Relaxed structures from a DFT study of an N dangling bond (backed by three Ga) near the interface of SiO2 on the polar faces of Al0.25Ga0.75N

They can include metastable forms and reference structures, such as a clean host or a free molecule. Learned potentials proposed many of the starting structures, and made any amorphous part.

A periodic cell (Al20Ga59H5N75O73Si33, charge +1), relaxed in r2SCAN:
265
Lattice="11.4786 0 0 -0.4415 11.4701 0 0.8757 -0.6175 24.9292" pbc="T T T"
N 2.282 8.822 0.447
N 8.481 7.161 0.484
N 4.623 11.033 0.574
N 9.39 4.141 0.681
N 3.298 5.695 0.686
N 0.152 6.424 0.689
N 5.409 7.924 0.673
N 1.021 3.369 0.832
N 6.23 4.888 0.758
N 10.732 9.537 0.848
N 7.772 10.309 0.839
N 1.832 0.372 0.88
N 10.357 1.117 0.927
N 7.229 1.882 0.871
N 4.131 2.648 1.059
Ga 3.719 0.808 1.216
Ga 1.911 7.01 1.25
Ga 10.28 7.688 1.226
Ga 4.08 9.279 1.212
Ga 6.785 0.066 1.348
Ga 11.145 4.683 1.329
Ga 8.028 5.398 1.258
Ga 7.209 8.501 1.301
Al 1.025 10.029 1.293
Ga 9.01 2.38 1.411
Ga 2.779 3.955 1.366
Al 5.007 6.172 1.371
Al 9.472 10.838 1.435
Al 0.573 1.638 1.459
Ga 5.909 3.142 1.464
N 8.033 5.444 3.24
N 1.969 7.004 3.24
N 10.27 7.709 3.208
N 4.1 9.22 3.214
N 1.091 9.969 3.206
N 6.77 0.08 3.298
N 3.715 0.853 3.259
N 0.614 1.636 3.321
N 2.803 3.989 3.333
N 11.165 4.681 3.276
N 5.001 6.217 3.269
N 7.154 8.476 3.252
N 9.438 10.786 3.309
N 8.972 2.399 3.353
N 5.91 3.202 3.401
Ga 1.934 0.318 3.859
Ga 10.314 1.112 3.932
Ga 4.119 2.65 3.922
Ga 1.022 3.427 3.931
Ga 9.388 4.205 3.923
Al 6.317 4.977 3.91
Al 3.259 5.747 3.891
Ga 0.16 6.474 3.867
Ga 8.511 7.217 3.891
Al 5.42 7.985 3.863
Al 2.377 8.75 3.878
Ga 10.772 9.489 3.863
Ga 7.657 10.263 3.914
Ga 4.571 11.013 3.9
Ga 7.209 1.865 3.959
N 1.941 0.339 5.812
N 6.323 4.971 5.809
N 3.23 5.75 5.797
N 0.185 6.449 5.843
N 8.522 7.245 5.846
N 5.412 8.025 5.775
N 2.403 8.734 5.804
N 10.773 9.51 5.812
N 10.318 1.109 5.866
N 7.189 1.839 5.897
N 4.114 2.648 5.868
N 0.998 3.443 5.867
N 9.442 4.213 5.87
N 7.621 10.306 5.872
N 4.594 11.009 5.871
Ga 2.784 3.957 6.45
Al 11.184 4.698 6.447
Al 1.926 6.98 6.416
Al 4.138 9.253 6.448
Ga 9.43 10.775 6.45
Al 6.764 0.085 6.478
Ga 3.701 0.842 6.474
Ga 0.617 1.621 6.464
Ga 8.98 2.398 6.453
Ga 5.895 3.186 6.484
Ga 8.079 5.462 6.513
Ga 5.008 6.245 6.497
Ga 10.303 7.74 6.458
Ga 7.173 8.504 6.497
Ga 1.057 10.025 6.451
N 11.188 4.667 8.335
N 1.934 6.961 8.32
N 6.762 0.107 8.377
N 3.676 0.888 8.429
N 0.654 1.577 8.411
N 8.978 2.384 8.375
N 5.867 3.227 8.439
N 2.814 3.918 8.386
N 10.281 7.772 8.408
N 4.18 9.233 8.364
N 1.07 10.095 8.419
N 9.441 10.766 8.388
N 8.038 5.445 8.467
N 5.061 6.246 8.494
N 7.136 8.482 8.464
Al 4.12 2.676 8.943
Ga 0.125 6.465 8.939
Ga 2.384 8.76 8.923
Al 1.963 0.369 9.049
Ga 10.312 1.101 8.974
Ga 7.208 1.908 9.026
Ga 1.037 3.391 9.033
Ga 9.419 4.167 9.015
Ga 3.276 5.686 9.033
Ga 7.661 10.283 9.008
Ga 4.563 11.044 9.031
Al 6.321 4.951 9.133
Ga 8.517 7.242 9.104
Ga 10.783 9.539 9.079
Al 5.423 8.009 9.153
N 4.089 2.731 10.781
N 10.305 1.121 10.877
N 9.439 4.105 10.929
N 0.157 6.493 10.865
N 2.365 8.69 10.863
N 7.699 10.293 10.926
N 1.998 0.393 10.999
N 7.259 1.917 10.976
N 0.997 3.309 10.98
N 3.206 5.722 11.02
N 8.539 7.249 11.049
N 4.537 11.027 11.019
N 6.32 4.933 11.096
N 5.347 8.081 11.149
N 10.834 9.584 11.085
Al 1.88 6.956 11.2
Ga 6.796 0.115 11.531
Ga 3.811 1.005 11.519
Ga 11.205 4.674 11.518
Al 0.555 1.538 11.564
Al 9.024 2.369 11.562
Ga 5.824 3.084 11.587
Ga 1.189 10.058 11.591
Ga 9.435 10.836 11.557
Ga 2.753 3.894 11.654
Ga 8.16 5.411 11.661
Ga 10.334 7.743 11.735
Ga 7.218 8.545 11.698
Al 3.948 9.341 11.67
Ga 4.978 6.217 11.808
O 5.075 1.982 13.035
O 2.691 9.768 13.117
O 11.716 0.94 13.177
H 2.785 3.783 13.177
O 6.943 -0.063 13.301
O 9.323 2.137 13.252
O 11.409 5.146 13.254
H 10.533 7.855 13.256
O 8.718 5.247 13.369
O 7.525 8.919 13.467
O 4.991 6.02 13.63
O 9.087 11.04 13.745
Si 10.305 1.082 13.968
Si 7.498 10.414 14.061
Si 10.109 5.238 14.191
Si 5.22 2.286 14.647
O 3.293 7.706 14.594
Si 3.019 9.288 14.692
O 6.407 3.42 14.755
O 4.403 10.056 14.945
Si 4.15 6.367 14.965
O 3.75 2.742 15.148
O 10.179 4.006 15.224
O 10.114 6.562 15.16
O 3.005 5.246 15.27
O 10.644 1.464 15.499
O 5.625 1.035 15.571
O 6.922 10.487 15.584
O 1.175 3.242 15.695
Si 2.707 3.76 15.847
O 1.904 9.542 15.832
O 7.777 5.597 15.873
Si 5.377 10.938 15.889
Si 11.089 2.957 16.02
Si 7.141 4.083 16.055
O 5.06 6.61 16.326
Si 8.966 6.678 16.283
O 8.662 8.277 16.515
O 8.15 3.019 16.736
O 10.945 9.666 16.666
O 5.935 4.29 17.123
Si 0.992 9.403 17.184
O 2.99 3.779 17.418
Si 9.494 9.398 17.361
O 4.877 10.625 17.387
O 10.638 3.071 17.582
O 8.636 10.751 17.639
Si 5.604 5.785 17.653
O 9.488 6.183 17.735
O 1.097 7.946 17.935
Si 9.08 2.976 18.077
O 1.469 10.55 18.251
O 6.939 6.298 18.471
O 4.408 5.654 18.721
Si 3.157 4.62 18.768
O 8.899 1.599 18.881
Si 8.444 5.791 18.916
O 9.89 8.908 18.86
Si 5.394 -0.426 18.951
Si 8.501 0.047 18.971
O 1.855 5.552 18.997
O 8.586 4.178 19.063
O 6.93 -0.065 19.189
O 4.533 0.926 19.226
Si 1.402 7.075 19.297
Si 1.704 -0.349 19.771
O 4.48 9.752 19.835
O 3.436 3.461 19.852
O 2.104 1.207 19.973
O 2.616 7.835 20.049
Si 3.583 1.883 20.147
Si 9.975 9.841 20.195
O 11.212 10.871 20.188
O 8.915 6.507 20.282
O 11.592 6.886 20.284
O 8.684 10.791 20.283
Si 3.281 9.134 20.739
O 2.17 10.306 20.833
Si 10.198 7.126 21.058
O 10.065 8.718 21.337
O 4.241 1.918 21.631
O 5.837 -0.133 22.125
O 3.65 8.711 22.275
O 10.102 6.448 22.565
Si 5.159 1.192 22.718
O 5.38 4.243 23.136
O 6.154 8.638 23.132
O 1.576 7.271 23.215
O 11.469 4.248 23.277
O 2.758 4.67 23.322
O 10.166 1.896 23.38
O 8.759 4.082 23.378
O 7.39 6.246 23.396
O 1.524 0.86 23.491
O 4.66 6.623 23.533
Ga 6.025 10.372 23.51
O 8.21 -0.562 23.566
O 6.302 1.957 23.62
O 8.722 8.319 23.564
Si 2.687 8.361 23.552
O 10.338 10.33 23.622
Ga 1.189 5.539 23.659
Si 8.951 6.735 23.671
O 1.926 9.815 23.682
O 4.093 0.559 23.817
Si 10.191 3.442 23.791
Ga 6.996 3.768 23.758
Si 4.209 5.071 23.801
Si 6.141 7.239 23.822
Ga 11.255 0.58 23.871
Si 2.648 -0.112 24.049
Si 8.863 9.844 23.996
H 1.909 2.73 24.735
H 8.079 1.235 24.776
H 11.561 9.02 24.756

A periodic cell (Al20Ga59H5N75O73Si33, charge +1), relaxed in HSE06:
265
Lattice="11.4786 0 0 -0.4415 11.4701 0 0.8757 -0.6175 24.9292" pbc="T T T"
N 2.283 8.763 0.419
N 8.464 7.209 0.457
N 9.402 4.155 0.636
N 6.243 4.935 0.671
N 3.299 5.668 0.686
N 0.14 6.408 0.679
N 5.398 7.921 0.661
N 1.931 0.367 0.764
N 10.393 1.099 0.825
N 7.21 1.88 0.78
N 4.036 2.637 0.782
N 1.017 3.365 0.818
N 10.691 9.537 0.79
N 7.696 10.35 0.751
N 4.573 11.016 0.755
Ga 8.049 5.422 1.231
Ga 10.27 7.691 1.207
Al 1.012 10.031 1.194
Ga 9.016 2.362 1.31
Ga 5.877 3.158 1.311
Ga 11.145 4.662 1.33
Ga 1.887 6.997 1.262
Ga 7.19 8.537 1.276
Ga 4.048 9.24 1.265
Al 9.426 10.841 1.337
Ga 6.756 0.087 1.368
Ga 3.698 0.797 1.376
Al 0.615 1.598 1.368
Ga 2.745 3.948 1.431
Al 5.008 6.178 1.361
N 1.069 9.963 3.135
N 0.607 1.614 3.245
N 8.006 5.435 3.195
N 4.977 6.204 3.243
N 1.944 6.987 3.227
N 10.245 7.697 3.175
N 7.126 8.479 3.217
N 4.069 9.194 3.233
N 9.399 10.779 3.223
N 6.743 0.084 3.294
N 3.688 0.852 3.3
N 8.945 2.39 3.261
N 5.851 3.192 3.255
N 2.781 3.985 3.341
N 11.146 4.667 3.259
Ga 10.742 9.492 3.802
Ga 1.903 0.3 3.855
Ga 10.291 1.105 3.853
Ga 7.173 1.883 3.899
Ga 4.101 2.652 3.927
Ga 0.998 3.402 3.912
Ga 9.363 4.184 3.88
Al 6.285 4.946 3.862
Al 3.235 5.736 3.897
Ga 0.131 6.46 3.854
Ga 8.479 7.212 3.86
Al 5.399 7.97 3.858
Al 2.338 8.74 3.863
Ga 7.632 10.267 3.886
Ga 4.544 11.002 3.907
N 1.897 0.322 5.795
N 10.278 1.103 5.791
N 7.149 1.841 5.838
N 0.965 3.428 5.837
N 9.406 4.2 5.822
N 6.288 4.947 5.759
N 3.201 5.743 5.79
N 0.154 6.437 5.817
N 8.481 7.23 5.804
N 5.383 8.005 5.758
N 2.361 8.722 5.782
N 10.732 9.501 5.755
N 7.584 10.296 5.832
N 4.088 2.642 5.855
N 4.559 10.992 5.861
Al 6.73 0.083 6.44
Ga 3.664 0.832 6.447
Ga 0.567 1.611 6.425
Ga 8.942 2.385 6.41
Ga 2.748 3.945 6.437
Al 11.147 4.68 6.417
Al 1.894 6.967 6.404
Ga 10.262 7.727 6.412
Al 4.105 9.234 6.426
Ga 1.011 10.009 6.419
Ga 9.39 10.776 6.394
Ga 5.866 3.176 6.474
Ga 8.041 5.445 6.477
Ga 4.983 6.225 6.483
Ga 7.141 8.495 6.472
N 6.72 0.103 8.333
N 8.934 2.378 8.328
N 11.146 4.657 8.299
N 1.899 6.951 8.304
N 4.138 9.211 8.339
N 9.384 10.767 8.324
N 3.634 0.876 8.405
N 0.597 1.577 8.361
N 5.829 3.218 8.423
N 2.779 3.908 8.371
N 7.994 5.428 8.429
N 10.228 7.747 8.352
N 7.097 8.47 8.43
N 1.016 10.069 8.387
N 5.028 6.228 8.474
Ga 10.26 1.095 8.93
Al 4.085 2.67 8.932
Ga 0.081 6.454 8.905
Ga 2.349 8.744 8.901
Al 1.898 0.364 8.956
Ga 7.173 1.897 9.002
Ga 0.995 3.386 9.003
Ga 9.377 4.156 8.988
Ga 3.243 5.675 9.027
Ga 10.694 9.518 8.997
Ga 7.61 10.276 8.969
Ga 4.532 11.019 8.986
Al 6.288 4.939 9.132
Ga 8.469 7.22 9.076
Al 5.39 7.991 9.136
N 10.255 1.112 10.83
N 4.056 2.697 10.784
N 11.594 6.487 10.821
N 1.911 0.372 10.901
N 7.227 1.901 10.943
N 0.963 3.306 10.946
N 9.4 4.101 10.901
N 2.309 8.698 10.863
N 7.637 10.289 10.883
N 3.168 5.72 11.013
N 8.491 7.226 11.016
N 10.717 9.562 10.983
N 4.491 10.999 10.975
N 6.286 4.923 11.097
N 5.316 8.061 11.116
Al 1.83 6.946 11.183
Ga 3.716 0.938 11.339
Ga 1.038 10.04 11.33
Ga 6.744 0.11 11.511
Al 0.498 1.544 11.498
Al 8.99 2.365 11.523
Ga 11.165 4.671 11.494
Ga 9.364 10.839 11.512
Ga 5.804 3.072 11.598
Ga 2.713 3.878 11.655
Ga 8.139 5.398 11.673
Ga 10.279 7.724 11.698
Ga 7.185 8.537 11.663
Al 3.93 9.308 11.698
Ga 4.947 6.213 11.813
O 11.707 0.954 13.111
O 5.211 2.104 13.094
O 9.317 2.155 13.212
H 2.774 3.772 13.181
O 11.411 5.172 13.215
H 10.525 7.873 13.208
O 2.986 9.564 13.215
O 6.889 -0.13 13.274
O 8.742 5.274 13.377
O 7.549 8.913 13.424
O 4.956 6.117 13.646
O 9.073 11.064 13.652
Si 10.306 1.1 13.91
Si 7.504 10.403 14.015
Si 10.134 5.255 14.186
Si 5.33 2.321 14.697
Si 3.148 9.252 14.821
O 6.473 3.484 14.884
O 3.362 7.68 14.996
Si 4.235 6.329 15.076
O 3.841 2.681 15.225
O 10.277 4.018 15.216
O 10.157 6.566 15.177
O 4.467 10.064 15.204
O 3.118 5.175 15.35
O 10.678 1.469 15.437
O 5.777 1.063 15.599
O 7.032 10.504 15.568
O 1.264 3.194 15.725
O 1.906 9.613 15.819
Si 2.796 3.696 15.911
Si 11.163 2.938 15.993
O 7.883 5.569 15.994
Si 5.519 10.985 15.978
Si 7.254 4.058 16.176
Si 9.06 6.678 16.34
O 5.226 6.469 16.395
O 8.732 8.27 16.59
O 10.956 9.749 16.739
O 8.283 2.977 16.794
Si 1.025 9.468 17.179
O 6.112 4.209 17.32
Si 9.518 9.418 17.436
O 3.072 3.713 17.494
O 5.155 10.753 17.537
O 10.758 3.022 17.572
Si 5.741 5.717 17.76
O 9.612 6.207 17.791
O 8.591 10.719 17.771
O 1.131 8.005 17.93
Si 9.224 2.95 18.121
O 1.531 10.607 18.256
O 7.059 6.266 18.59
Si 3.232 4.612 18.805
O 4.514 5.604 18.799
O 1.943 5.58 18.948
O 9.953 8.932 18.926
O 9.043 1.593 18.96
Si 8.589 5.781 18.97
Si 5.526 -0.329 19.091
Si 8.574 0.068 19.116
O 8.763 4.171 19.102
Si 1.498 7.105 19.249
O 4.642 1.012 19.344
O 7.022 0.047 19.495
Si 1.766 -0.33 19.784
O 2.77 7.851 19.922
O 3.468 3.497 19.962
O 4.564 9.873 19.996
O 2.218 1.197 20.085
Si 10.075 9.87 20.248
O 11.264 10.951 20.181
Si 3.66 1.925 20.253
O 9.07 6.5 20.337
O 11.737 6.914 20.303
O 8.775 10.791 20.404
Si 3.319 9.124 20.735
O 2.152 10.23 20.828
Si 10.348 7.161 21.082
O 10.241 8.747 21.375
O 4.349 1.946 21.753
O 3.592 8.609 22.257
O 10.206 6.55 22.621
Si 5.207 2.428 22.991
O 5.309 4.118 23.112
O 6.778 2.24 23.212
O 11.601 4.174 23.202
O 1.58 7.181 23.169
O 5.967 8.685 23.209
O 8.984 4.284 23.313
O 2.771 4.623 23.313
O 4.396 -0.325 23.365
O 1.715 0.716 23.399
O 10.268 1.911 23.363
O 7.387 6.231 23.36
O 4.751 6.503 23.473
Si 2.642 8.291 23.536
O 8.576 8.348 23.491
O 10.054 10.476 23.485
O 7.374 10.866 23.5
Si 8.975 6.788 23.644
Ga 7.248 4.031 23.679
Ga 1.199 5.502 23.665
O 1.795 9.671 23.743
Ga 5.604 10.381 23.734
Ga 11.386 0.554 23.767
Si 10.304 3.455 23.755
Si 6.139 7.265 23.827
Si 2.864 -0.292 23.904
Si 4.167 5.058 23.853
Si 8.616 9.921 23.89
O 4.352 2.075 24.369
H 8.052 1.195 24.686
H 1.966 2.749 24.727
H 11.537 8.986 24.699

A periodic cell (Al20Ga59H5N75O73Si33, net moment 1 μB), relaxed in HSE06:
265
Lattice="11.4786 0 0 -0.4415 11.4701 0 0.8757 -0.6175 24.9292" pbc="T T T"
N 8.491 7.173 0.49
N 2.296 8.834 0.457
N 4.621 11.045 0.599
N 9.395 4.152 0.691
N 6.234 4.894 0.747
N 3.291 5.708 0.709
N 0.158 6.44 0.711
N 5.419 7.926 0.691
N 1.018 3.383 0.847
N 10.75 9.555 0.846
N 7.776 10.315 0.847
N 1.853 0.394 0.895
N 10.363 1.129 0.935
N 7.227 1.889 0.864
N 4.115 2.665 1.109
Ga 10.288 7.706 1.234
Ga 4.089 9.285 1.225
Ga 3.728 0.811 1.293
Ga 11.145 4.695 1.339
Ga 8.024 5.405 1.251
Ga 1.917 7.027 1.265
Ga 7.216 8.505 1.306
Al 1.042 10.048 1.296
Ga 6.788 0.076 1.357
Ga 9.007 2.388 1.409
Ga 2.762 3.979 1.402
Al 5.012 6.167 1.375
Al 9.48 10.849 1.433
Al 0.578 1.648 1.471
Ga 5.919 3.161 1.466
N 8.029 5.447 3.239
N 10.267 7.715 3.212
N 4.101 9.219 3.223
N 1.094 9.972 3.209
N 6.768 0.083 3.303
N 3.718 0.84 3.286
N 0.617 1.641 3.33
N 2.796 3.997 3.349
N 11.162 4.688 3.284
N 4.999 6.214 3.274
N 1.967 7.008 3.252
N 7.153 8.479 3.255
N 9.438 10.789 3.307
N 8.967 2.402 3.35
N 5.907 3.201 3.395
Ga 1.941 0.321 3.874
Ga 10.314 1.118 3.926
Ga 4.116 2.649 3.924
Ga 1.022 3.435 3.942
Ga 9.384 4.207 3.921
Al 6.313 4.971 3.91
Al 3.256 5.746 3.903
Ga 0.159 6.478 3.87
Ga 8.506 7.218 3.891
Al 5.418 7.982 3.863
Al 2.378 8.752 3.883
Ga 10.773 9.495 3.861
Ga 7.654 10.268 3.911
Ga 4.568 11.013 3.916
Ga 7.202 1.869 3.961
N 1.931 0.336 5.819
N 6.318 4.969 5.807
N 3.227 5.752 5.805
N 0.18 6.449 5.845
N 8.515 7.243 5.843
N 5.409 8.022 5.774
N 2.398 8.734 5.809
N 10.767 9.508 5.808
N 10.31 1.109 5.86
N 7.183 1.836 5.896
N 4.107 2.646 5.869
N 0.989 3.442 5.872
N 9.434 4.212 5.867
N 7.616 10.305 5.868
N 4.591 11.003 5.881
Ga 8.973 2.395 6.448
Ga 2.776 3.954 6.445
Al 11.177 4.694 6.445
Al 1.922 6.978 6.416
Al 4.137 9.249 6.444
Ga 1.049 10.027 6.446
Ga 9.423 10.777 6.44
Al 6.759 0.084 6.475
Ga 3.693 0.84 6.466
Ga 0.609 1.62 6.461
Ga 5.887 3.184 6.477
Ga 8.071 5.46 6.508
Ga 5.005 6.243 6.493
Ga 10.296 7.739 6.451
Ga 7.168 8.504 6.49
N 11.177 4.665 8.329
N 1.925 6.958 8.32
N 6.754 0.105 8.371
N 3.666 0.883 8.423
N 0.641 1.576 8.404
N 8.97 2.383 8.366
N 5.858 3.225 8.433
N 2.805 3.916 8.381
N 10.268 7.766 8.397
N 4.172 9.227 8.358
N 1.059 10.089 8.412
N 9.43 10.765 8.375
N 8.028 5.441 8.46
N 5.055 6.243 8.488
N 7.127 8.478 8.454
Al 4.111 2.674 8.931
Ga 0.111 6.46 8.927
Ga 2.377 8.758 8.906
Al 1.947 0.367 9.025
Ga 10.301 1.099 8.959
Ga 7.201 1.907 9.012
Ga 1.027 3.389 9.023
Ga 9.409 4.163 9.007
Ga 3.272 5.68 9.022
Ga 7.65 10.28 8.992
Ga 4.556 11.037 9.012
Al 6.314 4.948 9.129
Ga 8.505 7.236 9.096
Al 5.417 8.004 9.145
Ga 10.765 9.533 9.059
N 4.08 2.721 10.77
N 0.148 6.486 10.849
N 2.351 8.688 10.847
N 10.292 1.114 10.861
N 9.428 4.104 10.918
N 7.685 10.29 10.909
N 1.98 0.383 10.978
N 7.249 1.912 10.96
N 0.986 3.307 10.968
N 3.198 5.721 11.006
N 8.526 7.24 11.036
N 4.525 11.018 11.001
N 6.309 4.929 11.091
N 5.337 8.076 11.136
N 10.812 9.576 11.057
Al 1.868 6.95 11.162
Ga 6.786 0.112 11.51
Ga 3.789 0.989 11.462
Al 0.539 1.539 11.537
Al 9.017 2.367 11.537
Ga 11.192 4.671 11.509
Ga 1.156 10.047 11.521
Ga 9.422 10.832 11.529
Ga 5.817 3.079 11.572
Ga 2.741 3.889 11.641
Ga 8.157 5.404 11.657
Ga 10.323 7.734 11.725
Ga 7.212 8.541 11.676
Al 3.937 9.331 11.66
Ga 4.967 6.215 11.795
O 5.093 2.012 13.033
O 2.743 9.705 13.118
O 11.71 0.946 13.151
O 9.315 2.137 13.227
H 2.796 3.781 13.165
O 11.386 5.149 13.242
H 10.536 7.852 13.242
O 6.926 -0.079 13.278
O 8.702 5.257 13.37
O 7.526 8.921 13.442
O 4.971 6.056 13.623
O 9.078 11.047 13.705
Si 10.298 1.085 13.933
Si 7.496 10.413 14.027
Si 10.09 5.239 14.18
Si 5.224 2.284 14.643
O 3.289 7.691 14.696
Si 3.03 9.272 14.705
O 6.395 3.425 14.788
Si 4.154 6.348 14.98
O 4.402 10.047 14.982
O 3.748 2.71 15.152
O 10.184 4.002 15.211
O 10.1 6.548 15.169
O 3.017 5.215 15.255
O 10.639 1.459 15.465
O 5.637 1.027 15.554
O 6.94 10.489 15.554
O 1.175 3.223 15.685
Si 2.707 3.736 15.834
O 1.88 9.554 15.81
O 7.772 5.578 15.905
Si 5.401 10.937 15.881
Si 11.086 2.945 15.996
Si 7.143 4.065 16.082
O 5.075 6.549 16.339
Si 8.964 6.659 16.293
O 8.655 8.255 16.535
O 8.163 3 16.741
O 10.926 9.66 16.666
O 5.959 4.25 17.175
Si 0.98 9.399 17.164
O 2.988 3.769 17.404
Si 9.481 9.384 17.369
O 4.951 10.63 17.392
O 10.647 3.043 17.563
Si 5.612 5.747 17.677
O 9.486 6.169 17.745
O 8.609 10.725 17.657
O 1.09 7.943 17.917
Si 9.097 2.955 18.075
O 1.456 10.545 18.23
O 6.94 6.266 18.503
O 4.405 5.622 18.733
Si 3.146 4.599 18.758
O 8.913 1.581 18.878
Si 8.452 5.767 18.926
O 9.891 8.903 18.863
Si 5.414 -0.437 18.956
Si 8.502 0.035 18.99
O 1.845 5.539 18.969
O 8.612 4.156 19.065
O 6.937 -0.063 19.249
O 4.533 0.906 19.199
Si 1.403 7.064 19.271
Si 1.715 -0.376 19.759
O 3.407 3.433 19.833
O 4.486 9.73 19.811
O 2.127 1.17 19.985
O 2.637 7.805 19.998
Si 3.601 1.861 20.137
Si 9.987 9.834 20.195
O 11.223 10.859 20.18
O 8.933 6.487 20.284
O 11.603 6.886 20.275
O 8.704 10.788 20.293
Si 3.294 9.095 20.714
O 2.168 10.248 20.798
Si 10.21 7.119 21.055
O 10.077 8.71 21.33
O 4.301 1.919 21.59
O 5.703 -0.211 22.19
O 3.651 8.634 22.234
O 10.108 6.458 22.564
Si 5.216 1.223 22.709
O 5.368 4.231 23.193
O 6.155 8.64 23.169
O 11.484 4.285 23.302
O 2.761 4.72 23.334
O 1.558 7.33 23.269
O 10.207 1.927 23.385
O 6.456 1.968 23.438
O 8.786 4.123 23.401
O 7.4 6.26 23.4
O 1.544 0.87 23.517
Ga 6.017 10.375 23.544
O 8.204 -0.572 23.572
O 4.676 6.627 23.559
O 8.741 8.324 23.572
Si 2.719 8.383 23.555
O 10.335 10.348 23.642
Ga 7.015 3.739 23.732
Ga 1.199 5.581 23.683
Si 8.96 6.737 23.676
O 2.073 9.886 23.668
Si 10.211 3.469 23.803
Si 4.213 5.085 23.833
Si 6.154 7.24 23.844
Ga 11.275 0.593 23.883
O 4.114 0.756 23.879
Si 8.863 9.848 24.007
Si 2.72 -0.038 24.073
H 8.065 1.241 24.77
H 1.912 2.736 24.753
H 11.574 9.035 24.756
